Relaxed crystal structures

BiAsTeSe2 (R3m), relaxed in HSE06+D3:
{"group": "R3m", "cell": {"a": 3.989, "c": 27.971}, "sites": [["Bi", "3a", 0, 0, 0], ["As", "3a", 0, 0, 0.2061], ["Te", "3a", 0, 0, 0.8178], ["Se", "3a", 0, 0, 0.3915], ["Se", "3a", 0, 0, 0.5988]]}

Bi2OSe2 (R-3m), relaxed in HSE06+D3:
{"group": "R-3m", "cell": {"a": 3.876, "c": 26.281}, "sites": [["Bi", "6c", 0, 0, 0.3859], ["O", "3a", 0, 0, 0], ["Se", "6c", 0, 0, 0.218]]}
